Relaxed structures: SrS3

The outermost plane of S on both faces of a (100) film of SrS3 was replaced by O, Se or Te. The film has 16 atoms in its cell. They relaxed, at the in-plane lattice that an earlier step gave it.

A (100) film of SrS3, about 13 Å thick, relaxed in PBEsol (VASP):
16
Lattice="6.6446 0 0 0 3.8554 0 0 0 25.4575" pbc="T T F"
S 4.8 1.926 6.443
S 3.497 0.787 7.553
Sr 6.502 0.037 7.993
S 2.142 1.898 8.78
S 5.319 1.994 9.894
Sr 3.196 0.021 10.984
S 6.574 3.12 11.13
S 1.194 1.98 12.309
S 4.517 1.875 13.148
S 3.252 0.735 14.328
Sr 6.518 3.835 14.473
S 1.996 1.862 15.564
S 5.464 1.957 16.677
Sr 3.179 3.818 17.464
S 0.175 3.068 17.904
S 1.478 1.929 19.015

A (100) film of SrS3, about 13 Å thick, relaxed in BEEF-vdW (VASP):
16
Lattice="6.6446 0 0 0 3.8554 0 0 0 25.4575" pbc="T T F"
S 4.806 1.936 6.112
S 3.464 0.82 7.222
Sr 6.487 0.066 7.725
S 2.156 1.905 8.546
S 5.342 2.051 9.768
Sr 3.182 0.046 10.861
S 6.593 3.162 11.032
S 1.194 2.042 12.257
S 4.516 1.814 13.2
S 3.271 0.693 14.425
Sr 6.504 3.809 14.596
S 2.02 1.805 15.69
S 5.478 1.95 16.911
Sr 3.164 3.789 17.733
S 0.142 3.035 18.235
S 1.483 1.92 19.345

A (100) film of SrS3, about 13 Å thick, relaxed in r2SCAN (VASP):
16
Lattice="6.6446 0 0 0 3.8554 0 0 0 25.4575" pbc="T T F"
S 4.796 1.922 6.263
S 3.475 0.808 7.371
Sr 6.494 0.046 7.837
S 2.152 1.897 8.643
S 5.34 2.022 9.827
Sr 3.191 0.028 10.918
S 6.587 3.131 11.069
S 1.186 2.014 12.276
S 4.509 1.841 13.182
S 3.264 0.724 14.389
Sr 6.514 3.828 14.539
S 2.018 1.833 15.631
S 5.475 1.959 16.814
Sr 3.172 3.81 17.62
S 0.153 3.048 18.087
S 1.474 1.933 19.195

A (100) film of SrS3, about 13 Å thick, relaxed in vdW-DF-cx (SIESTA):
16
Lattice="6.6446 0 0 0 3.8554 0 0 0 25.4575" pbc="T T F"
S 4.801 1.93 6.316
S 3.48 0.769 7.474
Sr 6.511 0.041 7.901
S 2.117 1.905 8.766
S 5.312 1.997 9.831
Sr 3.2 0.018 10.966
S 6.585 3.154 11.105
S 1.218 1.984 12.327
S 4.54 1.872 13.13
S 3.263 0.701 14.352
Sr 6.522 3.838 14.491
S 1.989 1.858 15.627
S 5.439 1.95 16.692
Sr 3.188 3.815 17.556
S 0.158 3.087 17.983
S 1.478 1.926 19.142

A (100) film of SrS3, about 13 Å thick, with O for the outermost S, relaxed in PBEsol (VASP) (doubtful: the cells may differ in a second way, such as a distortion that only some of them made, so their differences needn't come from the stated change):
16
Lattice="6.6446 0 0 0 3.8554 0 0 0 25.5503" pbc="T T F"
O 4.917 3.038 6.969
S 3.601 2.163 7.273
Sr 6.244 1.083 7.939
S 2.107 3.083 8.476
S 5.3 3.113 10.006
Sr 3.041 1.17 10.634
S 0.042 0.401 11.091
S 1.326 3.141 12.249
S 4.648 0.715 13.302
S 3.364 3.454 14.46
Sr 6.363 2.686 14.916
S 1.978 0.742 15.544
S 5.429 0.773 17.074
Sr 2.922 2.772 17.612
S 0.279 1.693 18.277
O 1.595 0.818 18.581

A (100) film of SrS3, about 13 Å thick, with O for the outermost S, relaxed in BEEF-vdW (VASP) (doubtful: the cells may differ in a second way, such as a distortion that only some of them made, so their differences needn't come from the stated change):
16
Lattice="6.6446 0 0 0 3.8554 0 0 0 25.5503" pbc="T T F"
O 4.958 2.805 6.655
S 3.577 1.971 6.846
Sr 6.241 0.847 7.645
S 2.148 2.799 8.218
S 5.302 2.89 9.829
Sr 3.026 0.915 10.534
S 0.042 0.142 10.97
S 1.283 2.887 12.182
S 4.606 0.968 13.368
S 3.365 3.713 14.58
Sr 6.348 2.941 15.017
S 1.98 0.966 15.721
S 5.471 1.056 17.332
Sr 2.919 3.008 17.905
S 0.255 1.884 18.704
O 1.635 1.05 18.895

A (100) film of SrS3, about 13 Å thick, with O for the outermost S, relaxed in r2SCAN (VASP) (doubtful: the cells may differ in a second way, such as a distortion that only some of them made, so their differences needn't come from the stated change):
16
Lattice="6.6446 0 0 0 3.8554 0 0 0 25.5503" pbc="T T F"
O 4.93 2.911 6.811
S 3.596 2.049 7.055
Sr 6.244 0.95 7.775
S 2.13 2.925 8.32
S 5.306 2.987 9.912
Sr 3.032 1.027 10.57
S 0.048 0.247 11.007
S 1.293 3.003 12.203
S 4.615 0.853 13.347
S 3.371 3.608 14.544
Sr 6.355 2.828 14.98
S 1.983 0.869 15.639
S 5.452 0.931 17.23
Sr 2.921 2.905 17.775
S 0.274 1.807 18.495
O 1.608 0.945 18.74

A (100) film of SrS3, about 13 Å thick, with Se for the outermost S, relaxed in PBEsol (VASP):
16
Lattice="6.6446 0 0 0 3.8554 0 0 0 25.5503" pbc="T T F"
Se 4.766 1.977 6.335
S 3.451 0.729 7.64
Sr 6.543 0.051 8.041
S 2.14 1.886 8.863
S 5.33 1.997 9.926
Sr 3.214 0.016 11.043
S 6.581 3.119 11.17
S 1.2 1.981 12.356
S 4.522 1.875 13.195
S 3.258 0.736 14.38
Sr 6.537 3.84 14.507
S 2.007 1.858 15.624
S 5.462 1.97 16.687
Sr 3.22 3.805 17.509
S 0.128 3.126 17.911
Se 1.443 1.878 19.215

A (100) film of SrS3, about 13 Å thick, with Se for the outermost S, relaxed in BEEF-vdW (VASP):
16
Lattice="6.6446 0 0 0 3.8554 0 0 0 25.5503" pbc="T T F"
Se 4.776 1.974 5.983
S 3.42 0.756 7.319
Sr 6.525 0.072 7.771
S 2.154 1.88 8.634
S 5.352 2.044 9.801
Sr 3.203 0.033 10.928
S 6.597 3.154 11.072
S 1.196 2.035 12.304
S 4.518 1.82 13.246
S 3.275 0.702 14.478
Sr 6.525 3.822 14.622
S 2.03 1.811 15.749
S 5.476 1.975 16.917
Sr 3.203 3.783 17.779
S 0.098 3.099 18.232
Se 1.453 1.881 19.567

A (100) film of SrS3, about 13 Å thick, with Se for the outermost S, relaxed in r2SCAN (VASP):
16
Lattice="6.6446 0 0 0 3.8554 0 0 0 25.5503" pbc="T T F"
Se 4.769 1.962 6.146
S 3.431 0.756 7.457
Sr 6.532 0.056 7.883
S 2.151 1.881 8.726
S 5.35 2.021 9.86
Sr 3.21 0.02 10.98
S 6.592 3.128 11.109
S 1.189 2.012 12.322
S 4.512 1.843 13.228
S 3.269 0.728 14.441
Sr 6.532 3.835 14.57
S 2.028 1.834 15.69
S 5.473 1.975 16.824
Sr 3.209 3.799 17.667
S 0.108 3.1 18.093
Se 1.447 1.894 19.404

A (100) film of SrS3, about 13 Å thick, with Te for the outermost S, relaxed in PBEsol (VASP):
16
Lattice="6.6446 0 0 0 3.8554 0 0 0 25.5503" pbc="T T F"
Te 4.691 2.094 6.112
S 3.403 0.642 7.653
Sr 6.632 0.063 8.07
S 2.147 1.875 8.913
S 5.34 2.001 9.906
Sr 3.228 0.007 11.054
S 6.581 3.116 11.166
S 1.201 1.981 12.356
S 4.523 1.874 13.194
S 3.258 0.74 14.384
Sr 6.55 3.848 14.496
S 2.017 1.854 15.644
S 5.469 1.98 16.638
Sr 3.31 3.792 17.48
S 0.08 3.213 17.897
Te 1.369 1.761 19.438

A (100) film of SrS3, about 13 Å thick, with Te for the outermost S, relaxed in BEEF-vdW (VASP):
16
Lattice="6.6446 0 0 0 3.8554 0 0 0 25.5503" pbc="T T F"
Te 4.715 2.096 5.732
S 3.384 0.69 7.335
Sr 6.605 0.087 7.8
S 2.16 1.863 8.684
S 5.358 2.046 9.784
Sr 3.215 0.022 10.944
S 6.593 3.15 11.069
S 1.192 2.032 12.305
S 4.514 1.823 13.245
S 3.271 0.706 14.482
Sr 6.537 3.834 14.606
S 2.036 1.81 15.766
S 5.482 1.992 16.866
Sr 3.283 3.768 17.75
S 0.062 3.166 18.215
Te 1.393 1.76 19.818

A (100) film of SrS3, about 13 Å thick, with Te for the outermost S, relaxed in r2SCAN (VASP):
16
Lattice="6.6446 0 0 0 3.8554 0 0 0 25.5503" pbc="T T F"
Te 4.702 2.074 5.902
S 3.384 0.685 7.476
Sr 6.614 0.072 7.906
S 2.157 1.865 8.778
S 5.359 2.025 9.842
Sr 3.226 0.01 10.995
S 6.592 3.125 11.104
S 1.19 2.011 12.322
S 4.512 1.844 13.229
S 3.27 0.73 14.446
Sr 6.548 3.845 14.555
S 2.037 1.831 15.708
S 5.479 1.991 16.772
Sr 3.292 3.783 17.645
S 0.061 3.171 18.074
Te 1.379 1.781 19.648

A (100) film of SrS3, about 13 Å thick, with Te for the outermost S, relaxed in vdW-DF-cx (SIESTA):
16
Lattice="6.6446 0 0 0 3.8554 0 0 0 25.5503" pbc="T T F"
Te 4.703 2.108 5.974
S 3.409 0.606 7.564
Sr 6.632 0.068 7.988
S 2.13 1.88 8.883
S 5.322 2.003 9.847
Sr 3.223 0.006 11.035
S 6.584 3.148 11.143
S 1.219 1.984 12.372
S 4.541 1.872 13.178
S 3.261 0.707 14.407
Sr 6.546 3.85 14.515
S 2 1.852 15.703
S 5.453 1.975 16.667
Sr 3.31 3.788 17.563
S 0.087 3.25 17.986
Te 1.381 1.747 19.577
